Relaxed point defects in CsAgTe (Pmma)

Each is one defect in a periodic cell, named by the atoms that it adds and removes. Nearby atoms may have rearranged, and its site needn't be the most stable one. Unless it was free, the lattice is the bulk crystal's, which may come from another functional.

One Te vacancy (Ag16Cs16Te15, charge +2), relaxed in r2SCAN+rVV10:
47
Lattice="0 10.4752 -7.6703 0 10.4752 7.6703 11.8059 0 -7.6703" pbc="T T T"
Cs 10.247 10.457 -10.091
Cs 10.248 15.725 -10.087
Cs 10.346 5.284 -10.016
Cs 4.411 10.425 -10.017
Te 7.382 7.853 -9.872
Te 7.346 13.087 -9.866
Ag 11.798 2.619 -7.652
Ag 5.911 7.856 -7.67
Ag 8.845 7.851 -7.666
Ag 11.794 7.961 -7.664
Ag 5.888 13.091 -7.655
Ag 8.866 13.09 -7.701
Ag 11.794 18.226 -7.666
Ag 8.862 2.615 -7.648
Ag 2.954 13.093 -7.65
Te 4.433 7.853 -5.478
Te 10.319 7.855 -5.472
Cs 1.474 10.408 -5.452
Te 10.33 13.092 -5.506
Te 10.319 18.327 -5.474
Te 10.342 2.618 -5.441
Te 4.415 13.093 -5.443
Cs 7.365 5.256 -5.305
Cs 7.388 10.45 -5.304
Cs 7.388 15.733 -5.305
Cs 4.512 10.459 -2.422
Cs 4.511 15.724 -2.419
Cs 4.411 5.285 -2.347
Cs 10.346 10.426 -2.345
Te 1.477 2.62 -2.169
Te 7.381 7.853 -2.202
Te 1.471 8.056 -2.177
Te 7.41 13.091 -2.191
Te 1.47 18.133 -2.18
Ag 2.962 7.95 0.002
Ag 5.911 7.855 -0.001
Ag 8.844 7.857 0.003
Ag 5.872 13.094 -0.04
Ag 2.961 18.234 -0.001
Ag 0.11 13.079 0.05
Ag 2.821 13.078 0.061
Cs 1.474 5.3 2.22
Te 4.437 7.853 2.193
Te 4.42 13.09 2.164
Cs 7.364 10.452 2.366
Cs 1.472 10.406 2.525
Cs 1.471 15.773 2.518

One Te vacancy (Ag16Cs16Te15, charge +1, atomic moments summing to 0.4 μB), relaxed in r2SCAN+rVV10:
47
Lattice="0 10.4752 -7.6703 0 10.4752 7.6703 11.8059 0 -7.6703" pbc="T T T"
Cs 10.264 10.471 -10.079
Cs 10.264 15.71 -10.076
Cs 10.345 5.271 -10.033
Cs 4.412 10.436 -10.033
Te 7.381 7.855 -9.874
Te 7.344 13.091 -9.859
Ag 5.91 7.856 -7.671
Ag 8.846 7.851 -7.667
Ag 11.795 7.961 -7.67
Ag 8.875 13.089 -7.704
Ag 11.795 18.22 -7.672
Ag 8.864 2.617 -7.638
Ag 11.798 2.618 -7.648
Ag 2.954 13.094 -7.645
Ag 5.891 13.093 -7.642
Te 4.431 7.845 -5.477
Te 10.321 7.86 -5.472
Te 10.325 13.088 -5.503
Te 10.321 18.323 -5.474
Te 10.35 2.618 -5.43
Cs 1.473 10.403 -5.442
Te 4.409 13.092 -5.431
Cs 7.365 5.244 -5.295
Cs 7.385 10.461 -5.294
Cs 7.386 15.721 -5.295
Cs 4.411 5.272 -2.363
Cs 10.344 10.438 -2.362
Cs 4.494 10.473 -2.409
Cs 4.495 15.709 -2.407
Te 1.477 2.616 -2.168
Te 7.38 7.854 -2.205
Te 1.471 8.02 -2.19
Te 7.411 13.092 -2.184
Te 1.471 18.164 -2.191
Ag 5.91 7.853 -0.001
Ag 8.846 7.857 0.002
Ag 2.96 7.954 -0.004
Ag 0.122 13.084 0.045
Ag 2.81 13.087 0.049
Ag 5.872 13.091 -0.036
Ag 2.96 18.229 -0.005
Cs 1.473 5.306 2.229
Te 4.432 7.863 2.193
Te 4.42 13.091 2.163
Cs 7.365 10.462 2.375
Cs 1.471 10.438 2.503
Cs 1.47 15.741 2.496

One Ag vacancy (Ag15Cs16Te16, charge -1), relaxed in r2SCAN+rVV10:
47
Lattice="0 10.4752 -7.6703 0 10.4752 7.6703 11.8059 0 -7.6703" pbc="T T T"
Cs 4.443 10.477 -10.079
Cs 10.324 10.508 -10.144
Cs 10.323 15.685 -10.143
Te 7.405 7.825 -9.853
Cs 10.459 5.069 -9.793
Te 7.381 13.097 -9.83
Ag 5.905 7.859 -7.669
Ag 8.87 7.887 -7.655
Ag 3.059 13.096 -7.706
Ag 8.87 18.312 -7.656
Ag 5.94 13.096 -7.618
Ag 8.865 13.096 -7.638
Te 10.254 2.625 -5.515
Te 4.404 7.893 -5.486
Te 10.349 7.904 -5.456
Cs 1.349 10.648 -5.548
Te 10.357 13.097 -5.451
Te 10.349 18.291 -5.459
Te 4.448 13.096 -5.436
Cs 7.366 5.241 -5.26
Cs 7.42 10.481 -5.209
Cs 7.422 15.712 -5.208
Cs 4.387 10.48 -2.462
Cs 4.389 15.712 -2.461
Cs 4.442 5.241 -2.41
Te 1.555 2.621 -2.155
Te 1.46 7.902 -2.211
Te 7.404 7.893 -2.184
Te 1.452 13.095 -2.219
Te 7.36 13.095 -2.234
Te 1.46 18.289 -2.213
Cs 10.458 10.646 -2.126
Ag 5.868 13.097 -0.052
Ag 2.94 7.884 -0.013
Ag 5.905 7.859 0.001
Ag 0.002 7.961 0.002
Ag 0.001 13.096 0
Ag 2.943 13.097 -0.031
Ag 8.748 13.094 0.038
Ag 0.002 18.229 0
Ag 2.94 18.309 -0.015
Cs 1.349 5.071 2.127
Te 4.406 7.825 2.185
Te 4.427 13.097 2.161
Cs 7.366 10.477 2.41
Cs 1.486 10.508 2.474
Cs 1.484 15.685 2.474

One interstitial Te atom (Ag16Cs16Te17, charge -2), loosely relaxed in r2SCAN+rVV10:
49
Lattice="0 10.4752 -7.6703 0 10.4752 7.6703 11.8059 0 -7.6703" pbc="T T T"
Te 10.318 12.329 -12.993
Cs 10.325 5.238 -10.435
Cs 4.419 10.482 -10.043
Te 7.284 13.144 -9.875
Te 7.384 7.904 -9.79
Cs 10.316 10.438 -9.668
Ag 2.993 7.815 -7.655
Ag 5.841 13.138 -7.657
Ag 8.826 13.298 -7.745
Ag 8.826 18.121 -7.749
Ag 5.951 7.922 -7.577
Ag 2.874 13.027 -7.577
Ag 8.871 2.797 -7.502
Ag 11.758 2.793 -7.505
Ag 8.87 7.693 -7.498
Ag 11.753 7.687 -7.507
Te 10.31 5.239 -6.973
Te 10.323 13.227 -5.581
Te 10.32 18.193 -5.582
Te 4.41 7.871 -5.419
Te 4.417 13.087 -5.425
Te 10.318 8.624 -5.321
Cs 7.185 5.237 -5.177
Cs 1.484 10.333 -5.219
Cs 7.344 10.621 -5.215
Cs 7.328 15.713 -5.196
Cs 10.323 5.234 -2.928
Cs 4.419 10.469 -2.373
Cs 4.271 5.237 -2.286
Cs 4.555 15.713 -2.307
Te 7.284 7.809 -2.207
Te 1.555 13.136 -2.206
Te 1.554 18.286 -2.206
Te 1.45 2.565 -2.122
Te 1.448 7.908 -2.122
Te 7.385 13.043 -2.121
Cs 10.317 10.518 -1.991
Ag 0.016 13.293 -0.076
Ag 0.015 18.13 -0.076
Ag 5.844 7.814 0.012
Ag 2.996 13.131 0.015
Ag 2.873 7.922 0.093
Ag 5.954 13.027 0.093
Te 4.419 7.86 2.244
Te 4.415 13.082 2.251
Cs 1.65 5.24 2.511
Cs 7.344 10.328 2.453
Cs 1.483 10.614 2.455
Cs 1.51 15.712 2.471

One interstitial Te atom (Ag16Cs16Te17, charge -1, atomic moments summing to 0.6 μB), relaxed in r2SCAN+rVV10:
49
Lattice="0 10.4752 -7.6703 0 10.4752 7.6703 11.8059 0 -7.6703" pbc="T T T"
Cs 10.32 15.713 -10.469
Cs 10.321 5.238 -10.377
Cs 4.419 10.476 -10.023
Te 7.333 13.108 -9.861
Te 7.363 7.841 -9.812
Cs 10.319 10.394 -9.756
Ag 5.878 13.099 -7.65
Ag 8.836 13.199 -7.695
Ag 11.801 13.203 -7.693
Ag 8.836 18.225 -7.694
Ag 11.801 18.223 -7.693
Ag 8.851 2.83 -7.57
Ag 11.788 2.83 -7.574
Ag 8.852 7.646 -7.57
Ag 11.789 7.646 -7.574
Ag 2.953 7.854 -7.648
Ag 5.921 7.89 -7.602
Ag 2.912 13.062 -7.608
Te 10.325 5.238 -6.8
Te 10.319 13.153 -5.51
Te 10.319 18.272 -5.51
Te 10.319 1.944 -5.448
Te 4.404 7.88 -5.432
Te 10.32 8.531 -5.446
Te 4.426 13.073 -5.435
Cs 1.498 10.377 -5.2
Cs 7.328 10.579 -5.201
Cs 7.325 15.713 -5.233
Cs 7.136 5.238 -5.119
Cs 4.418 10.475 -2.353
Cs 4.344 5.237 -2.295
Cs 4.49 15.713 -2.292
Te 7.332 7.843 -2.19
Te 1.497 13.102 -2.188
Te 1.497 18.323 -2.188
Te 1.472 2.628 -2.147
Te 1.474 7.844 -2.146
Cs 10.319 10.556 -2.085
Te 7.363 13.109 -2.142
Ag 5.877 7.852 0.021
Ag 2.953 13.097 0.022
Ag 2.912 7.889 0.065
Ag 5.92 13.061 0.068
Te 4.427 7.879 2.237
Te 4.404 13.07 2.238
Cs 1.502 15.713 2.436
Cs 7.327 10.372 2.469
Cs 1.496 10.573 2.47
Cs 1.698 5.238 2.558

One interstitial Cs atom (Ag16Cs17Te16, charge +1), relaxed in r2SCAN+rVV10:
49
Lattice="0 10.4752 -7.6703 0 10.4752 7.6703 11.8059 0 -7.6703" pbc="T T T"
Cs 10.314 10.45 -10.175
Cs 10.328 5.238 -10.067
Cs 4.425 10.473 -10.077
Te 7.275 7.82 -10.004
Te 7.51 13.147 -9.884
Ag 8.797 7.967 -7.868
Ag 5.819 7.896 -7.799
Cs 10.5 15.716 -7.76
Ag 5.958 13.112 -7.731
Ag 8.838 12.753 -7.62
Te 10.325 2.393 -5.743
Cs 7.228 5.24 -5.748
Te 10.323 8.07 -5.736
Te 4.402 7.88 -5.559
Te 4.442 13.097 -5.561
Te 10.326 12.913 -5.414
Te 10.325 18.519 -5.41
Cs 7.284 10.41 -5.25
Cs 1.562 10.559 -5.228
Cs 7.309 15.713 -5.248
Cs 10.257 5.229 -3.508
Cs 4.585 5.239 -2.468
Cs 10.312 10.497 -2.508
Cs 4.269 15.714 -2.493
Cs 4.428 10.476 -2.408
Te 1.57 2.641 -2.334
Te 1.569 7.836 -2.33
Te 7.276 13.131 -2.338
Te 7.514 7.799 -2.211
Te 1.319 13.141 -2.204
Te 1.317 18.283 -2.2
Ag 0.047 2.497 -0.201
Ag 0.045 7.973 -0.196
Ag 8.796 12.98 -0.201
Ag 3.017 2.588 -0.123
Ag 5.958 7.838 -0.06
Ag 3.018 7.888 -0.12
Ag 2.879 13.109 -0.057
Ag 5.819 13.057 -0.131
Ag 2.877 18.315 -0.053
Ag 8.836 8.205 0.055
Ag 0.019 12.654 0.066
Ag 0.018 18.776 0.07
Cs 1.567 5.238 1.986
Te 4.444 7.856 2.111
Te 4.402 13.07 2.108
Cs 1.563 10.393 2.44
Cs 7.281 10.54 2.422
Cs 1.58 15.715 2.487

One interstitial Ag atom (Ag17Cs16Te16, charge +1), relaxed in r2SCAN+rVV10:
49
Lattice="0 10.4752 -7.6703 0 10.4752 7.6703 11.8059 0 -7.6703" pbc="T T T"
Cs 10.318 5.238 -10.344
Cs 4.416 10.474 -10.041
Cs 10.32 10.377 -9.917
Te 7.382 13.067 -9.865
Cs 10.316 15.713 -9.947
Te 7.361 7.806 -9.827
Ag 8.828 7.583 -7.65
Ag 2.916 7.921 -7.66
Ag 5.911 13.028 -7.665
Ag 8.843 13.042 -7.661
Ag 11.787 13.042 -7.661
Ag 11.786 18.385 -7.661
Ag 8.829 2.892 -7.649
Ag 5.878 7.872 -7.628
Ag 2.953 13.075 -7.633
Ag 10.341 5.237 -6.444
Te 4.368 7.907 -5.451
Te 4.459 13.037 -5.454
Te 10.314 13.007 -5.466
Te 10.314 18.418 -5.467
Te 10.323 2.716 -5.444
Te 10.325 7.759 -5.447
Cs 7.333 15.713 -5.325
Cs 7.372 10.444 -5.244
Cs 1.452 10.505 -5.245
Cs 7.06 5.238 -5.066
Cs 4.416 10.476 -2.37
Cs 4.381 5.237 -2.251
Te 1.47 2.669 -2.16
Te 1.472 7.808 -2.162
Te 7.381 7.883 -2.194
Cs 10.319 10.572 -2.25
Te 1.448 13.065 -2.19
Te 7.362 13.144 -2.155
Cs 4.454 15.712 -2.234
Te 1.448 18.361 -2.19
Ag 0.011 2.893 0.021
Ag 0.013 7.582 0.019
Ag 2.953 7.873 0.038
Ag 5.911 7.923 0.007
Ag 8.843 7.91 0.009
Ag 2.917 13.031 0.011
Ag 5.878 13.078 0.043
Te 4.458 7.913 2.218
Te 4.368 13.044 2.22
Cs 1.485 15.714 2.346
Cs 1.452 10.446 2.426
Cs 7.371 10.506 2.426
Cs 1.778 5.237 2.627

Te in place of one Cs atom (Ag16Cs15Te17, charge +1), relaxed in r2SCAN+rVV10:
48
Lattice="0 10.4752 -7.6703 0 10.4752 7.6703 11.8059 0 -7.6703" pbc="T T T"
Cs 10.303 5.16 -10.007
Cs 4.429 10.46 -10.01
Cs 10.306 15.756 -10.006
Te 7.448 7.854 -9.897
Te 7.455 13.061 -9.894
Cs 10.504 10.461 -9.791
Ag 5.935 7.849 -7.709
Ag 8.867 7.807 -7.666
Ag 2.949 7.933 -7.67
Ag 2.951 12.969 -7.661
Ag 5.935 13.057 -7.713
Ag 8.868 13.128 -7.658
Te 0.364 10.453 -5.827
Te 4.459 7.835 -5.512
Te 4.471 13.075 -5.509
Te 10.441 2.228 -5.417
Te 10.307 7.692 -5.449
Te 10.305 13.226 -5.438
Te 10.444 18.681 -5.427
Cs 7.359 5.165 -5.301
Cs 7.398 10.461 -5.26
Cs 7.358 15.753 -5.306
Cs 4.135 10.462 -2.642
Cs 10.395 10.459 -2.599
Cs 4.49 5.241 -2.336
Cs 4.489 15.676 -2.333
Te 1.501 2.639 -2.231
Te 1.452 7.727 -2.153
Te 1.5 18.281 -2.239
Te 7.396 7.929 -2.117
Te 7.394 12.989 -2.118
Te 1.445 13.197 -2.144
Ag 0.055 2.429 -0.043
Ag 0.002 7.661 0.049
Ag 2.944 7.802 0.027
Ag 5.879 7.988 0.038
Ag 8.914 8.097 0.031
Ag 8.909 12.825 0.031
Ag 5.873 12.932 0.036
Ag 2.943 13.133 0.032
Ag 0.057 18.487 -0.049
Ag 0 13.253 0.06
Te 4.405 7.844 2.236
Te 4.405 13.08 2.238
Cs 1.45 10.462 2.283
Cs 1.515 5.136 2.405
Cs 1.511 15.778 2.399
Cs 7.23 10.461 2.527

Te in place of one Cs atom (Ag16Cs15Te17, charge -1), loosely relaxed in r2SCAN+rVV10:
48
Lattice="0 10.4752 -7.6703 0 10.4752 7.6703 11.8059 0 -7.6703" pbc="T T T"
Cs 10.73 10.482 -10.384
Cs 4.398 10.515 -10.052
Cs 10.269 15.751 -10.097
Cs 10.303 5.202 -9.949
Te 7.478 7.933 -9.911
Te 7.431 13.062 -9.863
Ag 5.829 7.95 -7.833
Ag 8.888 13.037 -7.661
Ag 5.937 13.114 -7.676
Ag 11.799 2.515 -7.594
Ag 8.819 7.98 -7.639
Ag 2.934 12.984 -7.592
Ag 11.792 13.16 -7.602
Ag 11.768 7.787 -7.44
Te 10.244 2.741 -5.478
Te 4.489 7.917 -5.541
Te 1.429 8.806 -5.549
Te 4.485 13.211 -5.475
Te 10.227 18.382 -5.549
Te 10.171 7.923 -5.359
Te 10.303 13.098 -5.415
Cs 7.294 5.285 -5.311
Cs 7.433 15.748 -5.299
Cs 7.325 10.56 -5.219
Cs 4.018 10.481 -2.709
Cs 10.336 10.519 -2.39
Cs 4.466 15.758 -2.417
Te 1.464 18.251 -2.396
Cs 4.438 5.191 -2.279
Te 7.24 7.929 -2.247
Te 7.303 13.068 -2.197
Te 1.465 2.564 -2.133
Te 1.466 13.277 -2.107
Te 1.471 7.623 -1.899
Ag 8.899 7.947 -0.179
Ag 0 18.41 -0.148
Ag 2.918 18.421 -0.135
Ag 5.919 7.977 0.036
Ag 5.851 13.042 0.009
Ag 8.796 13.12 -0.01
Ag 2.95 13.162 0.067
Ag 2.978 7.787 0.234
Te 4.572 7.918 2.318
Te 4.437 13.099 2.258
Cs 1.464 5.181 2.386
Cs 1.468 10.47 2.394
Cs 7.399 10.563 2.458
Cs 1.467 15.607 2.496

Te in place of one Cs atom (Ag16Cs15Te17, charge -3), relaxed in r2SCAN+rVV10:
48
Lattice="0 10.4752 -7.6703 0 10.4752 7.6703 11.8059 0 -7.6703" pbc="T T T"
Cs 10.861 10.473 -10.787
Cs 4.399 10.474 -10.011
Cs 10.384 5.093 -9.93
Te 7.497 7.949 -9.895
Te 7.501 12.996 -9.903
Cs 10.387 15.858 -9.922
Ag 5.964 7.824 -7.737
Ag 8.901 7.945 -7.656
Ag 8.901 12.998 -7.661
Ag 5.969 13.12 -7.744
Ag 2.927 8.391 -7.464
Ag 2.924 12.572 -7.476
Te 1.493 10.482 -6.136
Te 10.12 2.892 -5.513
Te 4.636 7.568 -5.502
Te 4.639 13.379 -5.511
Te 10.126 18.05 -5.502
Te 10.323 7.9 -5.412
Te 10.321 13.038 -5.417
Cs 7.295 10.471 -5.28
Cs 7.378 5.238 -5.098
Cs 7.38 15.714 -5.099
Cs 3.907 10.474 -3.111
Cs 4.376 5.095 -2.261
Cs 10.359 10.472 -2.341
Cs 4.373 15.857 -2.257
Te 7.264 7.951 -2.222
Te 7.258 12.995 -2.233
Te 1.476 2.669 -2.099
Te 1.478 7.691 -2.112
Te 1.478 13.256 -2.116
Te 1.476 18.282 -2.085
Ag 8.795 7.831 -0.063
Ag 8.791 13.116 -0.075
Ag 5.859 7.949 0.017
Ag 5.859 12.998 0.011
Ag 0.003 7.861 0.069
Ag 2.952 7.862 0.069
Ag 0.003 13.079 0.066
Ag 2.952 13.079 0.065
Ag 0.039 2.082 0.203
Ag 0.041 18.881 0.218
Cs 1.476 5.042 2.234
Cs 1.477 15.9 2.227
Te 4.434 7.902 2.259
Te 4.436 13.038 2.255
Cs 7.459 10.471 2.396
Cs 1.477 10.468 2.59

Te in place of one Cs atom (Ag16Cs15Te17, charge -2, atomic moments summing to 0.6 μB), loosely relaxed in r2SCAN+rVV10:
48
Lattice="0 10.4752 -7.6703 0 10.4752 7.6703 11.8059 0 -7.6703" pbc="T T T"
Cs 10.775 10.474 -10.608
Cs 10.316 5.139 -9.961
Cs 4.43 10.472 -10.041
Cs 10.312 15.808 -9.958
Te 7.491 7.949 -9.877
Te 7.49 13.005 -9.879
Ag 5.957 7.839 -7.72
Ag 8.908 7.963 -7.651
Ag 8.905 12.985 -7.653
Ag 5.956 13.107 -7.722
Ag 2.937 8.297 -7.514
Ag 2.936 12.653 -7.517
Te 1.487 10.476 -6.215
Te 10.169 2.854 -5.493
Te 4.582 7.613 -5.495
Te 4.584 13.332 -5.496
Te 10.17 18.09 -5.485
Te 10.33 7.888 -5.411
Te 10.329 13.058 -5.415
Cs 7.332 10.472 -5.257
Cs 7.386 5.233 -5.183
Cs 7.385 15.709 -5.182
Cs 3.994 10.474 -2.934
Cs 10.327 10.472 -2.375
Cs 4.447 5.138 -2.291
Cs 4.446 15.811 -2.287
Te 7.273 7.947 -2.204
Te 7.272 12.997 -2.212
Te 1.473 2.659 -2.11
Te 1.476 7.677 -2.118
Te 1.474 13.272 -2.122
Te 1.468 18.287 -2.101
Ag 8.804 13.113 -0.054
Ag 8.804 7.833 -0.047
Ag 5.857 7.973 0.021
Ag 5.857 12.977 0.014
Ag 0.007 7.841 0.068
Ag 2.954 7.854 0.062
Ag 0.006 13.096 0.064
Ag 2.952 13.097 0.059
Ag 0.019 2.174 0.164
Ag 0.017 18.782 0.174
Cs 1.474 5.138 2.281
Te 4.436 7.89 2.259
Te 4.436 13.057 2.252
Cs 1.474 15.809 2.277
Cs 7.431 10.473 2.416
Cs 1.478 10.472 2.521

Cs in place of one Te atom (Ag16Cs17Te15, charge +1), loosely relaxed in r2SCAN+rVV10:
48
Lattice="0 10.4752 -7.6703 0 10.4752 7.6703 11.8059 0 -7.6703" pbc="T T T"
Cs 10.359 5.269 -10.075
Cs 4.398 10.435 -10.075
Cs 10.148 10.473 -10.007
Cs 10.141 15.71 -10.006
Te 7.375 7.857 -9.929
Te 7.331 13.091 -9.757
Ag 11.775 8.12 -7.762
Ag 11.775 18.065 -7.763
Ag 8.834 7.826 -7.715
Ag 5.921 7.872 -7.713
Ag 8.887 2.617 -7.57
Ag 11.8 2.615 -7.561
Ag 2.96 13.093 -7.563
Ag 5.873 13.092 -7.565
Ag 8.882 13.087 -7.607
Cs 1.472 10.192 -5.796
Te 4.423 7.808 -5.543
Te 10.327 7.897 -5.542
Te 10.328 18.285 -5.543
Te 10.346 2.618 -5.345
Cs 7.37 5.243 -5.295
Cs 7.378 10.462 -5.294
Te 4.41 13.093 -5.342
Te 10.214 13.091 -5.344
Cs 7.38 15.721 -5.296
Cs 1.47 13.109 -3.121
Cs 4.398 5.271 -2.406
Cs 10.358 10.437 -2.404
Te 7.373 7.857 -2.26
Te 1.473 8.177 -2.279
Cs 4.61 10.478 -2.335
Cs 4.617 15.707 -2.335
Te 1.47 18 -2.28
Te 1.474 2.614 -2.072
Te 7.426 13.091 -2.09
Ag 2.978 8.118 -0.093
Ag 2.977 18.064 -0.094
Ag 5.92 7.837 -0.043
Ag 8.833 7.881 -0.045
Ag 5.875 13.089 0.058
Ag 0.147 13.084 0.21
Ag 2.785 13.086 0.203
Cs 1.472 5.517 1.863
Te 4.424 7.9 2.128
Te 4.529 13.092 2.311
Cs 7.371 10.464 2.378
Cs 1.47 10.535 2.474
Cs 1.47 15.642 2.468

Cs in place of one Te atom (Ag16Cs17Te15, charge +3), loosely relaxed in r2SCAN+rVV10:
48
Lattice="0 10.4752 -7.6703 0 10.4752 7.6703 11.8059 0 -7.6703" pbc="T T T"
Cs 9.856 10.474 -10.404
Cs 10.387 5.324 -10.057
Cs 9.97 15.724 -10.116
Te 7.403 7.831 -9.864
Cs 4.53 10.432 -9.893
Te 7.224 13.136 -9.769
Ag 5.919 7.803 -7.659
Ag 8.862 7.815 -7.667
Ag 8.898 13.022 -7.728
Ag 11.765 17.954 -7.712
Ag 8.829 18.28 -7.663
Ag 8.956 2.694 -7.557
Ag 2.934 13.164 -7.582
Ag 5.812 13.157 -7.534
Ag 11.619 8.833 -7.38
Ag 11.795 11.697 -7.411
Cs 1.474 10.281 -5.748
Te 10.43 12.982 -5.582
Te 4.402 7.802 -5.486
Cs 7.463 10.474 -5.479
Te 10.354 18.267 -5.497
Cs 7.263 5.16 -5.372
Te 10.235 7.796 -5.408
Cs 7.491 15.635 -5.375
Te 10.436 2.692 -5.335
Te 4.313 13.164 -5.326
Cs 1.47 13.652 -2.78
Cs 4.895 10.496 -2.697
Cs 4.397 5.296 -2.396
Cs 4.789 15.714 -2.442
Te 7.338 7.827 -2.192
Cs 10.237 10.416 -2.212
Te 1.48 17.583 -2.168
Te 1.48 2.731 -2.112
Te 7.57 13.14 -2.142
Te 1.456 10.078 -1.436
Ag 5.918 13.049 -0.087
Ag 5.877 7.816 0.002
Ag 2.996 17.955 -0.036
Ag 0.023 2.681 0.088
Ag 3.112 8.848 0.301
Ag 2.886 11.707 0.263
Cs 1.472 5.637 1.654
Te 4.335 12.998 2.018
Cs 7.281 10.476 2.169
Cs 1.472 15.434 2.154
Te 4.512 7.801 2.261
Cs 1.47 10.21 3.276

Cs in place of one Te atom (Ag16Cs17Te15, charge +2, atomic moments summing to 0.5 μB), relaxed in r2SCAN+rVV10:
48
Lattice="0 10.4752 -7.6703 0 10.4752 7.6703 11.8059 0 -7.6703" pbc="T T T"
Cs 10.086 10.446 -10.12
Cs 10.076 15.739 -10.12
Cs 10.358 5.311 -10.008
Cs 4.4 10.398 -10.009
Te 7.374 7.854 -9.94
Te 7.309 13.091 -9.756
Ag 11.773 8.199 -7.752
Ag 11.772 17.98 -7.756
Ag 5.919 7.854 -7.726
Ag 8.835 7.861 -7.728
Ag 8.908 2.615 -7.562
Ag 2.951 13.092 -7.567
Ag 5.855 13.09 -7.558
Ag 8.873 13.091 -7.616
Cs 1.472 10.189 -5.822
Te 10.321 18.279 -5.551
Te 4.432 7.8 -5.549
Te 10.321 7.905 -5.548
Te 10.371 2.618 -5.338
Cs 7.362 5.264 -5.346
Cs 7.385 10.44 -5.342
Te 4.386 13.091 -5.339
Te 10.24 13.092 -5.348
Cs 7.387 15.744 -5.344
Cs 1.474 13.115 -3.056
Cs 4.678 10.448 -2.448
Cs 4.687 15.737 -2.449
Cs 4.399 5.309 -2.341
Te 7.37 7.854 -2.27
Te 1.474 8.343 -2.255
Cs 10.358 10.396 -2.337
Te 1.474 17.828 -2.259
Te 1.474 2.616 -2.085
Te 7.453 13.091 -2.089
Ag 5.916 7.858 -0.056
Ag 8.832 7.852 -0.058
Ag 2.98 8.203 -0.079
Ag 2.981 17.974 -0.083
Ag 5.877 13.091 0.041
Ag 0.005 2.614 0.107
Ag 0.114 13.084 0.283
Ag 2.796 13.081 0.289
Cs 1.472 5.526 1.829
Te 4.432 7.91 2.124
Cs 7.365 10.444 2.326
Te 4.504 13.09 2.3
Cs 1.469 10.429 2.608
Cs 1.47 15.747 2.602
